Relaxed structures from a DFT study of N on O's site in amorphous In-Zn oxide (In:Zn = 1:2)

They can include metastable forms and reference structures, such as a clean host or a free molecule. Learned potentials proposed many of the starting structures, and made any amorphous part.

A periodic cell (In24O84Zn48), relaxed in r2SCAN:
156
Lattice="12.5277 0 0 0 12.5277 0 0 0 12.5277" pbc="T T T"
Zn 0.081 5.414 0.047
Zn 10.364 2.35 0.086
O 10.572 11.748 0.178
In 5.144 0.878 0.346
O 4.811 11.362 0.273
O 9.139 6.377 0.362
Zn 4.506 7.877 0.355
O 6.554 8.409 0.454
O 5.345 3.071 0.562
O 1.283 6.94 0.739
O 7.302 1.098 0.78
O 11.023 8.948 0.82
O 9.032 3.561 0.878
O 1.221 12.256 0.906
O 7.92 10.838 1.207
In 3.094 3.014 1.273
Zn 11.95 12.425 1.433
O 11.175 1.657 1.733
Zn 5.181 5.606 1.691
In 0.437 8.876 1.748
Zn 10.063 10.411 1.73
In 7.129 3.137 1.778
O 11.694 4.988 1.785
Zn 9.674 5.192 1.844
Zn 12.382 3.198 2.017
O 6.991 5.222 2.013
Zn 7.487 8.957 2.13
O 3.96 1.236 2.175
O 4.307 7.352 2.193
Zn 2.22 0.363 2.334
O 3.564 4.717 2.384
In 7.824 0.089 2.525
O 1.475 2.337 2.54
In 2.352 6.513 2.498
O 11.984 10.719 2.576
O 1.976 8.535 3.141
O 9.147 9.308 3.092
O 9.674 12.235 3.283
O 8.358 2.215 3.423
O 6.058 12.434 3.402
Zn 7.465 6.168 3.577
O 11.99 7.617 3.637
O 5.802 3.221 3.685
O 9.521 5.872 3.663
O 6.721 7.989 3.664
In 10.378 1.716 3.763
Zn 10.118 7.827 3.789
In 11.923 5.457 3.906
Zn 4.706 8.051 3.906
In 4.773 1.419 4.14
O 11.797 3.268 4.063
Zn 4.181 4.341 4.193
O 1.487 5.54 4.172
O 1.752 12.47 4.193
Zn 9.334 10.731 4.438
In 12.386 11.32 4.478
In 1.034 2.042 4.627
Zn 5.801 11.071 4.647
Zn 0.958 8.278 4.786
O 3.248 2.727 5.032
O 4.277 6.171 5.047
O 4.549 9.638 4.971
O 11.709 0.695 5.125
In 7.446 3.237 5.066
Zn 7.566 8.653 5.276
O 7.19 5.417 5.396
O 7.59 10.653 5.36
In 2.87 10.96 5.372
O 4.409 12.361 5.503
O 9.302 7.845 5.623
O 1.04 10.067 5.584
O 10.676 10.594 5.805
Zn 2.442 5.794 5.85
O 11.357 5.547 5.971
In 9.229 5.725 6.078
O 6.331 1.944 6.229
O 9.223 3.532 6.186
O 1.482 7.381 6.489
O 0.759 2.74 6.599
In 5.615 6.382 6.637
Zn 11.061 12.276 6.826
Zn 11.716 3.855 6.9
O 6.464 8.294 6.859
Zn 10.195 9.016 6.868
Zn 5.178 0.547 7.101
In 2.825 2.693 7.125
Zn 5.139 9.672 7.118
Zn 12.369 6.723 7.182
In 8.041 11.392 7.265
O 9.344 0.383 7.404
O 3.313 10.149 7.372
O 2.82 4.776 7.488
O 2.219 0.641 7.609
Zn 9.233 2.288 7.726
Zn 6.139 3.073 7.847
O 6.058 11.502 7.843
Zn 2.469 8.324 7.874
O 5.955 4.982 8.113
O 8.801 6.371 8.072
O 11.387 8.161 8.13
O 12.444 11.764 8.123
O 4.52 2.016 8.207
O 4.169 7.373 8.22
O 8.775 9.675 8.164
O 11.142 2.515 8.332
Zn 7.709 7.999 8.428
In 0.421 1.379 8.488
O 12.116 5.226 8.548
In 2.054 11.298 8.57
O 7.78 2.868 8.912
Zn 4.105 5.482 8.943
Zn 12.075 9.877 8.868
Zn 1.435 4.858 9.014
Zn 7.805 4.949 9.146
O 1.391 9.287 9.255
O 1.731 2.889 9.45
In 10.567 6.686 9.48
Zn 11.168 3.719 9.833
Zn 6.046 11.842 9.78
O 6.582 7.612 9.912
Zn 4.803 8.301 9.871
In 3.783 2.013 10.141
O 9.686 4.878 10.083
O 2.228 6.229 10.131
Zn 9.136 9.928 10.111
O 10.936 10.684 10.222
O 4.186 4.08 10.329
O 5.325 10.17 10.329
O 2.889 12.004 10.324
Zn 7.67 1.743 10.455
O 0.177 0.937 10.651
O 5.837 1.046 10.677
O 9.311 8.056 10.679
Zn 10.973 0.074 10.757
O 7.868 11.279 10.799
O 7.253 5.034 11.079
In 1.436 7.943 11.148
O 9.438 1.315 11.166
O 11.992 6.821 11.153
Zn 0.892 2.758 11.303
O 3.518 8.587 11.419
Zn 3.631 10.558 11.402
Zn 5.599 4.348 11.624
Zn 3.016 5.25 11.605
In 7.549 7.081 11.634
Zn 1.716 0.113 11.705
O 11.675 3.575 11.697
Zn 9.022 4.62 11.829
Zn 11.704 10.208 11.935
O 3.134 1.617 12.063
In 6.497 10.339 12.151
O 4.66 5.972 12.347
Zn 10.531 7.525 12.258
O 0.946 9.634 12.283
Zn 8.689 12.324 12.294
O 1.736 4.085 12.506

A periodic cell (In24NO83Zn48, charge +1), relaxed in r2SCAN:
156
Lattice="12.5277 0 0 0 12.5277 0 0 0 12.5277" pbc="T T T"
Zn 10.508 2.398 0.006
Zn 0.101 5.424 0.013
O 10.777 11.869 0.229
In 5.208 0.987 0.253
O 9.199 6.363 0.292
O 4.878 11.454 0.309
Zn 4.651 7.96 0.394
O 6.635 8.545 0.442
O 5.36 3.174 0.483
O 7.328 1.183 0.755
O 9.132 3.566 0.814
O 1.244 7.062 0.867
O 10.964 9.062 0.912
O 1.564 12.301 0.945
O 8.018 10.96 1.197
In 3.135 3.024 1.267
Zn 12.271 12.477 1.428
O 11.367 1.695 1.647
In 7.192 3.219 1.67
Zn 9.785 5.188 1.746
Zn 5.175 5.612 1.671
O 11.797 4.929 1.757
In 0.407 8.947 1.842
O 7.023 5.314 1.861
Zn 10.15 10.594 1.876
Zn 0.031 3.205 2.106
Zn 7.577 9.06 2.109
O 4.186 1.355 2.157
O 4.308 7.405 2.203
Zn 2.651 0.172 2.412
O 3.543 4.771 2.372
In 7.843 0.174 2.497
In 2.385 6.62 2.538
O 1.604 2.288 2.61
O 12.116 10.833 2.642
O 9.14 9.472 3.203
O 8.481 2.232 3.316
Zn 7.601 6.157 3.448
O 1.966 8.705 3.39
O 9.681 12.223 3.36
O 9.612 5.914 3.55
O 11.919 7.657 3.501
In 10.519 1.698 3.607
O 5.953 3.368 3.579
O 6.845 7.971 3.624
O 6.199 12.45 3.596
Zn 10.047 7.894 3.758
In 11.884 5.49 3.853
Zn 4.894 7.915 3.918
Zn 4.254 4.367 4.127
In 5.023 1.568 4.185
O 11.759 3.336 4.176
O 1.446 5.76 4.191
N 2.58 12.322 4.393
In 1.347 1.772 4.641
Zn 9.004 10.889 4.595
Zn 5.628 11.041 4.638
In 11.973 11.214 4.661
O 12.009 0.716 4.777
Zn 0.676 8.1 4.868
O 4.555 9.512 4.942
In 7.617 3.198 4.989
O 4.35 6.17 5.027
In 2.56 10.224 4.956
O 3.389 2.825 5.067
O 3.952 12.474 5.104
O 7.376 5.356 5.274
Zn 7.544 8.645 5.316
O 7.356 10.618 5.538
O 9.302 7.839 5.62
O 0.627 9.913 5.647
Zn 2.485 5.919 5.823
O 6.339 1.92 5.992
O 11.376 5.499 5.95
O 10.375 10.718 5.982
In 9.299 5.739 6.148
O 9.355 3.47 6.202
Zn 11.552 3.482 6.283
O 0.854 2.638 6.519
In 5.835 6.168 6.489
O 1.386 7.359 6.552
O 6.406 8.139 6.824
Zn 9.997 9.027 6.969
Zn 4.179 0.278 7.077
In 2.834 2.978 7.127
Zn 4.819 9.247 7.066
O 3.057 10.02 7.139
Zn 12.294 6.627 7.242
O 2.83 5.003 7.513
In 7.547 11.418 7.477
Zn 10.685 11.985 7.46
O 2.312 0.518 7.625
O 9.029 0.286 7.711
Zn 6.176 2.835 7.701
Zn 9.25 2.243 7.787
O 5.512 11.565 7.775
O 5.964 4.833 8.011
Zn 2.305 8.229 8.001
O 4.446 2.037 8.084
O 8.713 6.366 8.079
O 11.274 8.151 8.136
O 11.194 2.448 8.165
O 8.549 9.715 8.215
O 12.414 11.798 8.158
O 4.122 7.572 8.288
In 0.504 1.394 8.397
Zn 7.589 7.969 8.483
In 1.986 11.175 8.524
O 12.129 5.348 8.707
O 7.727 2.755 8.888
Zn 4.236 5.654 8.874
Zn 12.017 9.763 8.958
Zn 7.79 4.842 9.117
Zn 1.453 5.004 9.064
O 1.8 2.973 9.333
O 1.324 9.277 9.348
Zn 11.25 3.745 9.63
In 10.539 6.685 9.563
Zn 5.173 11.934 9.702
O 9.694 4.803 9.976
O 6.481 7.527 9.958
Zn 4.763 8.36 9.988
In 3.869 2.257 10.079
Zn 9.095 9.99 10.118
O 2.214 6.36 10.201
O 10.93 10.708 10.238
O 3.036 11.852 10.245
Zn 7.724 1.421 10.322
O 4.222 4.285 10.268
O 5.384 10.179 10.386
O 0.355 0.932 10.6
O 5.747 1.068 10.593
O 9.283 8.106 10.686
Zn 11.117 0.123 10.767
O 7.989 11.437 10.823
O 7.312 5.056 11.043
O 9.548 1.32 11.121
Zn 0.98 2.802 11.239
O 11.971 6.893 11.258
In 1.414 7.999 11.286
O 11.757 3.602 11.536
O 3.5 8.624 11.548
Zn 5.644 4.457 11.587
Zn 3.066 5.358 11.613
Zn 3.635 10.539 11.606
Zn 1.889 0.15 11.659
Zn 9.078 4.593 11.741
In 7.55 7.092 11.658
O 3.174 1.705 11.954
Zn 11.678 10.249 11.986
In 6.597 10.504 12.089
O 4.719 6.069 12.341
Zn 10.505 7.653 12.316
Zn 8.88 12.359 12.324
O 0.927 9.712 12.378
O 1.797 4.14 12.487

A periodic cell (In24NO83Zn48, charge +1), relaxed in HSE06:
156
Lattice="12.5277 0 0 0 12.5277 0 0 0 12.5277" pbc="T T T"
Zn 10.506 2.409 0.01
Zn 0.109 5.414 0.018
O 10.783 11.869 0.231
In 5.212 1.014 0.25
O 9.168 6.378 0.302
O 4.887 11.486 0.316
Zn 4.652 7.956 0.404
O 6.638 8.553 0.434
O 5.363 3.191 0.481
O 7.313 1.195 0.78
O 9.12 3.573 0.8
O 1.242 7.06 0.882
O 10.946 9.052 0.925
O 1.577 12.308 0.945
O 8.009 10.97 1.212
In 3.125 3.019 1.274
Zn 12.281 12.47 1.427
O 11.376 1.695 1.644
In 7.19 3.218 1.672
Zn 9.801 5.182 1.73
Zn 5.157 5.591 1.662
O 11.808 4.924 1.765
In 0.391 8.936 1.847
O 7.004 5.293 1.868
Zn 10.143 10.592 1.887
Zn 7.576 9.064 2.11
O 4.2 1.37 2.156
Zn 0.03 3.194 2.152
O 4.292 7.39 2.208
Zn 2.693 0.157 2.397
O 3.524 4.76 2.374
In 7.831 0.177 2.498
In 2.378 6.617 2.537
O 1.618 2.29 2.64
O 12.103 10.823 2.639
O 9.13 9.474 3.218
O 8.492 2.229 3.309
Zn 7.626 6.154 3.422
O 1.963 8.715 3.377
O 9.659 12.232 3.368
O 9.625 5.927 3.524
O 11.918 7.658 3.505
In 10.524 1.684 3.586
O 5.962 3.353 3.58
O 6.846 7.959 3.618
O 6.215 12.446 3.622
In 11.878 5.499 3.846
Zn 10.048 7.898 3.765
Zn 4.9 7.904 3.906
Zn 4.244 4.337 4.114
In 5.046 1.566 4.185
O 11.706 3.348 4.161
O 1.437 5.783 4.188
N 2.637 12.309 4.397
In 1.398 1.705 4.648
Zn 8.997 10.893 4.606
In 11.968 11.206 4.643
O 12.035 0.702 4.726
Zn 5.629 11.043 4.676
Zn 0.692 8.102 4.856
O 4.541 9.5 4.932
In 7.641 3.175 4.976
O 4.358 6.142 5.028
In 2.559 10.227 4.95
O 3.402 2.802 5.083
O 3.962 12.484 5.1
O 7.422 5.32 5.241
Zn 7.541 8.631 5.313
O 9.296 7.821 5.624
O 0.635 9.925 5.616
O 7.353 10.601 5.56
Zn 2.486 5.939 5.823
O 11.375 5.494 5.939
O 6.347 1.945 5.985
O 10.391 10.705 5.969
In 9.313 5.723 6.147
O 9.357 3.462 6.201
Zn 11.558 3.461 6.251
In 5.886 6.095 6.421
O 0.865 2.602 6.493
O 1.375 7.364 6.557
O 6.386 8.064 6.792
Zn 9.985 9.016 6.969
Zn 4.74 9.081 7.01
Zn 4.187 0.312 7.085
In 2.817 2.994 7.125
O 3.06 10.023 7.134
Zn 12.275 6.629 7.236
Zn 10.705 11.979 7.436
O 2.814 5.007 7.511
In 7.551 11.415 7.486
O 2.316 0.511 7.639
O 9.042 0.267 7.679
Zn 6.174 2.827 7.706
Zn 9.263 2.221 7.774
O 5.568 11.712 7.821
O 5.959 4.835 7.985
Zn 2.265 8.235 8.023
O 4.42 2.083 8.094
O 8.71 6.348 8.058
O 11.265 8.155 8.146
O 11.214 2.44 8.164
O 8.53 9.704 8.204
O 12.425 11.803 8.166
O 4.085 7.589 8.321
In 0.515 1.39 8.405
Zn 7.574 7.941 8.457
In 2.004 11.175 8.529
O 12.127 5.365 8.71
Zn 4.255 5.653 8.835
O 7.742 2.763 8.876
Zn 12.022 9.769 8.969
Zn 7.809 4.838 9.109
Zn 1.453 5.02 9.069
O 1.794 2.979 9.329
O 1.324 9.3 9.365
Zn 11.245 3.755 9.62
In 10.558 6.688 9.578
Zn 5.183 11.963 9.727
O 9.702 4.824 9.984
O 6.481 7.571 9.96
Zn 4.756 8.387 10.007
In 3.866 2.293 10.084
Zn 9.094 9.973 10.105
O 2.178 6.375 10.228
O 10.925 10.703 10.244
Zn 7.718 1.481 10.346
O 4.222 4.309 10.259
O 3.027 11.852 10.252
O 5.37 10.206 10.413
O 0.349 0.94 10.597
O 5.749 1.113 10.613
O 9.29 8.09 10.678
Zn 11.115 0.119 10.773
O 7.986 11.39 10.85
O 7.303 5.088 11.022
O 9.533 1.311 11.138
Zn 0.973 2.811 11.235
O 11.966 6.899 11.275
In 1.413 8.003 11.316
O 11.754 3.603 11.528
Zn 5.642 4.481 11.587
Zn 3.063 5.362 11.605
In 7.553 7.116 11.636
O 3.493 8.638 11.574
Zn 3.645 10.553 11.615
Zn 1.89 0.173 11.654
Zn 9.056 4.628 11.743
O 3.182 1.722 11.947
Zn 11.657 10.239 12.001
In 6.584 10.511 12.108
O 4.71 6.074 12.344
Zn 10.493 7.646 12.323
Zn 8.884 12.331 12.317
O 0.902 9.691 12.401
O 1.807 4.131 12.49

A periodic cell (In24O84Zn48), relaxed in HSE06:
156
Lattice="12.5277 0 0 0 12.5277 0 0 0 12.5277" pbc="T T T"
Zn 10.358 2.364 0.085
Zn 0.083 5.409 0.052
O 10.576 11.733 0.181
In 5.147 0.894 0.317
O 4.826 11.384 0.271
O 9.123 6.397 0.374
Zn 4.513 7.866 0.367
O 6.56 8.418 0.442
O 5.358 3.073 0.561
O 1.287 6.922 0.739
O 7.293 1.101 0.792
O 11.028 8.937 0.837
O 9.02 3.568 0.87
O 1.222 12.272 0.891
O 7.91 10.844 1.211
In 3.095 3.011 1.268
Zn 11.954 12.422 1.42
O 11.177 1.657 1.727
Zn 5.169 5.593 1.7
In 0.438 8.866 1.738
Zn 10.078 10.408 1.748
In 7.131 3.128 1.785
O 11.695 4.983 1.795
Zn 9.677 5.192 1.844
Zn 12.386 3.191 2.027
O 6.97 5.192 2.045
O 3.958 1.236 2.144
Zn 7.494 8.957 2.127
O 4.295 7.341 2.206
Zn 2.216 0.364 2.326
O 3.556 4.7 2.392
In 7.807 0.086 2.519
O 1.485 2.339 2.547
In 2.349 6.501 2.49
O 11.994 10.722 2.577
O 1.96 8.516 3.113
O 9.148 9.308 3.101
O 9.648 12.24 3.273
O 8.367 2.222 3.426
O 6.058 12.443 3.409
Zn 7.469 6.159 3.587
In 10.38 1.705 3.738
O 5.8 3.184 3.712
O 9.516 5.871 3.66
O 11.983 7.599 3.652
O 6.723 7.985 3.659
Zn 10.114 7.818 3.796
In 11.93 5.452 3.907
Zn 4.714 8.056 3.906
In 4.74 1.406 4.101
O 11.795 3.256 4.058
Zn 4.183 4.323 4.196
O 1.487 5.549 4.165
O 1.761 12.478 4.193
Zn 9.337 10.74 4.44
In 12.4 11.32 4.469
In 1.027 2.034 4.619
Zn 5.807 11.089 4.661
Zn 0.961 8.275 4.771
O 3.248 2.71 5.036
O 4.546 9.657 4.963
O 11.705 0.681 5.094
In 7.452 3.217 5.071
O 4.286 6.154 5.063
Zn 7.564 8.653 5.273
O 7.197 5.397 5.402
O 7.594 10.654 5.37
In 2.879 10.978 5.376
O 1.064 10.074 5.544
O 4.407 12.384 5.5
O 9.291 7.831 5.628
O 10.693 10.586 5.79
Zn 2.445 5.81 5.85
O 11.348 5.533 5.96
In 9.228 5.715 6.081
O 9.217 3.536 6.192
O 6.414 1.942 6.294
O 1.468 7.382 6.488
O 0.76 2.721 6.585
In 5.63 6.369 6.628
O 6.45 8.28 6.847
Zn 11.061 12.267 6.813
Zn 11.719 3.844 6.898
Zn 10.181 9.016 6.862
Zn 5.205 0.574 7.087
In 2.816 2.687 7.116
Zn 5.121 9.661 7.105
Zn 12.348 6.724 7.171
In 8.03 11.394 7.267
O 9.342 0.364 7.406
O 3.3 10.167 7.365
O 2.809 4.764 7.482
O 2.22 0.655 7.652
Zn 9.228 2.275 7.716
O 6.059 11.51 7.841
Zn 6.154 3.08 7.88
Zn 2.46 8.33 7.87
O 5.955 4.994 8.109
O 8.81 6.37 8.068
O 11.375 8.162 8.128
O 12.452 11.774 8.118
O 4.511 2.037 8.199
O 4.165 7.388 8.222
O 8.764 9.684 8.155
O 11.15 2.508 8.334
Zn 7.707 7.993 8.412
In 0.425 1.382 8.502
O 12.11 5.23 8.541
In 2.053 11.301 8.578
O 7.804 2.882 8.936
Zn 4.101 5.487 8.92
Zn 12.084 9.877 8.87
Zn 1.431 4.865 9.005
Zn 7.817 4.959 9.154
O 1.392 9.289 9.255
O 1.728 2.898 9.456
In 10.573 6.698 9.484
Zn 11.155 3.735 9.824
Zn 6.028 11.834 9.783
O 6.594 7.638 9.913
Zn 4.804 8.299 9.885
In 3.786 2.059 10.127
O 9.693 4.907 10.098
O 2.213 6.232 10.136
Zn 9.139 9.934 10.099
O 10.943 10.678 10.226
O 4.196 4.103 10.326
O 5.325 10.167 10.349
O 2.874 11.961 10.333
Zn 7.679 1.735 10.459
O 0.174 0.942 10.646
O 5.837 1.053 10.665
O 9.319 8.061 10.678
Zn 10.976 0.067 10.759
O 7.86 11.266 10.81
O 7.248 5.072 11.081
O 9.437 1.296 11.184
O 11.989 6.829 11.155
In 1.439 7.937 11.153
Zn 0.886 2.768 11.298
O 3.516 8.576 11.435
Zn 3.635 10.545 11.419
Zn 5.601 4.371 11.634
Zn 3.009 5.253 11.6
In 7.562 7.109 11.62
Zn 1.723 0.133 11.69
O 11.673 3.578 11.689
Zn 9.006 4.656 11.838
Zn 11.698 10.194 11.944
O 3.153 1.63 12.034
In 6.492 10.347 12.159
Zn 10.527 7.527 12.26
O 0.938 9.607 12.288
Zn 8.694 12.301 12.3
O 4.646 5.965 12.366
O 1.745 4.072 12.513

A periodic cell (In24NO83Zn48, net moment 1 μB), relaxed in r2SCAN:
156
Lattice="12.5277 0 0 0 12.5277 0 0 0 12.5277" pbc="T T T"
Zn 10.365 2.347 0.084
Zn 0.088 5.429 0.054
O 10.596 11.758 0.192
In 5.141 0.895 0.312
O 4.814 11.375 0.26
O 9.145 6.386 0.369
Zn 4.514 7.886 0.354
O 5.347 3.086 0.544
O 6.558 8.418 0.454
O 7.297 1.106 0.767
O 1.279 6.962 0.756
O 11.034 8.973 0.848
O 9.036 3.561 0.879
O 1.26 12.3 0.903
O 7.926 10.846 1.193
In 3.088 3.027 1.253
Zn 11.992 12.437 1.438
O 11.178 1.654 1.732
Zn 5.183 5.607 1.674
In 7.126 3.136 1.766
O 11.692 4.991 1.784
Zn 9.674 5.191 1.844
In 0.452 8.888 1.766
Zn 10.086 10.449 1.761
Zn 12.382 3.202 2.004
O 6.992 5.221 2.005
O 3.976 1.256 2.136
Zn 7.501 8.961 2.122
O 4.309 7.355 2.185
Zn 2.259 0.341 2.362
O 3.57 4.725 2.376
In 7.809 0.091 2.51
O 1.482 2.371 2.514
In 2.358 6.518 2.502
O 12.03 10.752 2.615
O 9.153 9.317 3.095
O 1.982 8.538 3.175
O 9.662 12.212 3.26
O 8.357 2.199 3.415
O 6.052 12.42 3.402
Zn 7.471 6.16 3.571
O 11.981 7.609 3.627
In 10.376 1.698 3.748
O 5.809 3.21 3.673
O 9.525 5.866 3.665
O 6.736 7.984 3.656
Zn 10.111 7.824 3.789
In 11.917 5.446 3.904
Zn 4.725 8.02 3.905
In 4.765 1.409 4.118
O 11.792 3.254 4.06
Zn 4.194 4.336 4.179
O 1.481 5.551 4.172
N 1.822 12.467 4.196
Zn 9.29 10.739 4.448
In 1.027 2.032 4.608
In 12.326 11.273 4.566
Zn 5.779 11.07 4.655
Zn 0.933 8.232 4.799
O 3.264 2.732 5.021
O 4.283 6.166 5.038
O 4.565 9.603 4.974
O 11.669 0.672 5.137
In 7.446 3.221 5.06
Zn 7.559 8.648 5.279
In 2.851 10.85 5.32
O 7.191 5.407 5.388
O 7.564 10.649 5.378
O 4.361 12.348 5.482
O 9.297 7.84 5.623
O 0.984 10.003 5.631
Zn 2.447 5.784 5.845
O 10.623 10.603 5.832
O 11.353 5.542 5.97
In 9.225 5.719 6.083
O 6.343 1.918 6.224
O 9.214 3.528 6.186
O 1.482 7.354 6.505
O 0.759 2.736 6.585
In 5.622 6.373 6.629
Zn 11.723 3.854 6.898
O 6.463 8.285 6.863
Zn 10.173 9.005 6.885
Zn 11.025 12.293 6.865
Zn 5.138 0.543 7.074
In 2.823 2.697 7.106
Zn 5.128 9.654 7.128
Zn 12.358 6.72 7.19
O 3.294 10.127 7.348
In 8.011 11.392 7.283
O 9.313 0.382 7.452
O 2.826 4.775 7.484
O 2.238 0.667 7.665
Zn 9.231 2.296 7.732
Zn 6.156 3.061 7.836
O 6.02 11.499 7.834
Zn 2.458 8.305 7.891
O 5.968 4.974 8.103
O 8.805 6.374 8.077
O 11.382 8.164 8.138
O 12.444 11.77 8.112
O 4.526 2.029 8.186
O 4.173 7.372 8.218
O 8.758 9.675 8.173
O 11.143 2.517 8.328
Zn 7.702 7.993 8.434
In 0.425 1.387 8.495
O 12.113 5.228 8.556
In 2.059 11.296 8.553
O 7.784 2.874 8.921
Zn 4.118 5.481 8.926
Zn 12.078 9.883 8.866
Zn 1.439 4.873 9.012
Zn 7.81 4.95 9.149
O 1.389 9.291 9.261
O 1.722 2.912 9.452
In 10.568 6.694 9.496
Zn 11.176 3.724 9.833
Zn 6.017 11.846 9.773
O 6.579 7.604 9.918
Zn 4.8 8.293 9.877
In 3.771 2.032 10.111
O 9.693 4.882 10.087
O 2.22 6.254 10.124
Zn 9.136 9.935 10.115
O 10.941 10.686 10.228
O 4.189 4.095 10.315
O 5.327 10.163 10.323
O 2.892 11.988 10.315
Zn 7.675 1.73 10.453
O 0.182 0.942 10.65
O 5.831 1.054 10.658
O 9.313 8.066 10.693
Zn 10.982 0.077 10.76
O 7.866 11.29 10.791
O 7.264 5.039 11.082
O 9.442 1.308 11.169
O 11.989 6.838 11.171
In 1.431 7.958 11.158
Zn 0.898 2.771 11.305
O 3.516 8.588 11.422
Zn 3.63 10.555 11.402
Zn 5.604 4.355 11.607
Zn 3.025 5.272 11.586
In 7.551 7.083 11.64
Zn 1.731 0.124 11.689
O 11.675 3.573 11.7
Zn 9.033 4.626 11.833
Zn 11.712 10.217 11.945
O 3.131 1.64 12.032
In 6.499 10.347 12.143
O 4.672 5.986 12.331
Zn 10.53 7.553 12.281
O 0.957 9.652 12.3
Zn 8.703 12.313 12.294
O 1.741 4.118 12.49

A periodic cell (In24NO83Zn48, net moment 1 μB), relaxed in HSE06:
156
Lattice="12.5277 0 0 0 12.5277 0 0 0 12.5277" pbc="T T T"
Zn 10.357 2.361 0.084
Zn 0.086 5.419 0.056
O 10.594 11.737 0.194
In 5.147 0.909 0.285
O 4.827 11.395 0.258
O 9.124 6.408 0.384
Zn 4.518 7.872 0.366
O 6.561 8.427 0.444
O 5.363 3.087 0.546
O 7.291 1.108 0.78
O 1.286 6.935 0.751
O 9.021 3.569 0.871
O 11.039 8.955 0.858
O 1.246 12.304 0.874
In 3.088 3.023 1.248
O 7.913 10.848 1.202
Zn 11.985 12.431 1.424
O 11.177 1.653 1.725
Zn 5.173 5.593 1.684
In 7.129 3.126 1.779
O 11.689 4.985 1.795
Zn 9.672 5.192 1.846
In 0.452 8.867 1.751
Zn 10.093 10.433 1.767
Zn 12.381 3.194 2.015
O 6.97 5.187 2.049
O 3.971 1.255 2.104
Zn 7.502 8.96 2.123
O 4.3 7.34 2.2
Zn 2.244 0.343 2.326
O 3.565 4.702 2.387
In 7.799 0.089 2.505
O 1.489 2.371 2.516
In 2.356 6.499 2.492
O 12.036 10.748 2.605
O 1.969 8.511 3.135
O 9.152 9.314 3.101
O 9.639 12.217 3.261
O 8.372 2.207 3.42
O 6.054 12.431 3.402
Zn 7.472 6.154 3.588
O 11.974 7.596 3.642
In 10.382 1.685 3.728
O 5.811 3.165 3.714
O 9.516 5.867 3.663
O 6.732 7.981 3.655
Zn 10.105 7.815 3.796
In 11.923 5.444 3.904
Zn 4.724 8.035 3.905
In 4.725 1.392 4.069
O 11.79 3.239 4.059
Zn 4.203 4.319 4.186
O 1.48 5.556 4.164
N 1.871 12.503 4.203
Zn 9.28 10.741 4.447
In 12.301 11.245 4.547
In 1.024 2.029 4.601
Zn 5.787 11.09 4.663
Zn 0.949 8.232 4.777
O 3.268 2.717 5.027
O 4.552 9.633 4.965
O 11.682 0.643 5.096
In 7.463 3.201 5.071
O 4.292 6.15 5.056
Zn 7.551 8.646 5.28
In 2.865 10.899 5.338
O 7.199 5.385 5.401
O 7.563 10.649 5.389
O 4.388 12.383 5.487
O 9.282 7.828 5.626
O 1.012 10.025 5.568
Zn 2.448 5.8 5.845
O 10.627 10.59 5.819
O 11.347 5.533 5.957
In 9.226 5.711 6.085
O 9.228 3.535 6.195
O 6.476 1.92 6.326
O 1.468 7.362 6.498
O 0.757 2.721 6.572
In 5.634 6.362 6.623
Zn 11.034 12.282 6.85
Zn 11.708 3.836 6.885
O 6.444 8.274 6.853
Zn 10.153 8.998 6.883
Zn 5.199 0.583 7.061
In 2.813 2.69 7.098
Zn 5.117 9.663 7.114
Zn 12.341 6.719 7.177
O 3.282 10.154 7.342
In 8.01 11.397 7.283
O 9.323 0.363 7.45
O 2.811 4.762 7.477
O 2.234 0.683 7.707
Zn 9.216 2.28 7.724
O 6.032 11.509 7.836
Zn 6.172 3.08 7.885
Zn 2.452 8.317 7.88
O 5.965 4.995 8.106
O 8.814 6.377 8.071
O 11.372 8.165 8.133
O 12.454 11.776 8.107
O 4.519 2.054 8.177
O 4.164 7.387 8.223
O 8.746 9.683 8.166
O 11.147 2.509 8.331
Zn 7.697 7.99 8.419
In 0.425 1.394 8.506
O 12.103 5.233 8.545
In 2.056 11.303 8.563
Zn 4.108 5.486 8.906
Zn 12.086 9.882 8.868
O 7.811 2.895 8.957
Zn 1.429 4.877 9
Zn 7.823 4.967 9.162
O 1.391 9.293 9.258
O 1.718 2.92 9.459
In 10.577 6.706 9.497
Zn 11.155 3.739 9.821
Zn 6.007 11.837 9.778
O 6.591 7.635 9.921
Zn 4.8 8.293 9.888
In 3.773 2.074 10.096
O 9.699 4.917 10.106
O 2.204 6.249 10.129
Zn 9.14 9.939 10.104
O 10.948 10.679 10.231
O 4.198 4.113 10.313
O 5.325 10.162 10.344
O 2.876 11.947 10.325
Zn 7.684 1.729 10.465
O 0.174 0.95 10.642
O 5.835 1.059 10.648
O 9.322 8.069 10.691
Zn 10.982 0.069 10.76
O 7.86 11.272 10.805
O 7.256 5.082 11.086
O 9.442 1.289 11.188
O 11.987 6.844 11.17
In 1.436 7.948 11.158
Zn 0.886 2.78 11.298
O 3.515 8.576 11.437
Zn 3.633 10.543 11.42
Zn 5.605 4.378 11.618
Zn 3.015 5.268 11.582
In 7.564 7.115 11.627
Zn 1.732 0.146 11.668
O 11.669 3.578 11.691
Zn 9.012 4.663 11.844
O 3.153 1.649 12.004
Zn 11.707 10.2 11.953
In 6.492 10.354 12.153
Zn 10.527 7.546 12.28
O 0.946 9.616 12.302
Zn 8.707 12.291 12.298
O 4.652 5.974 12.353
O 1.746 4.098 12.497
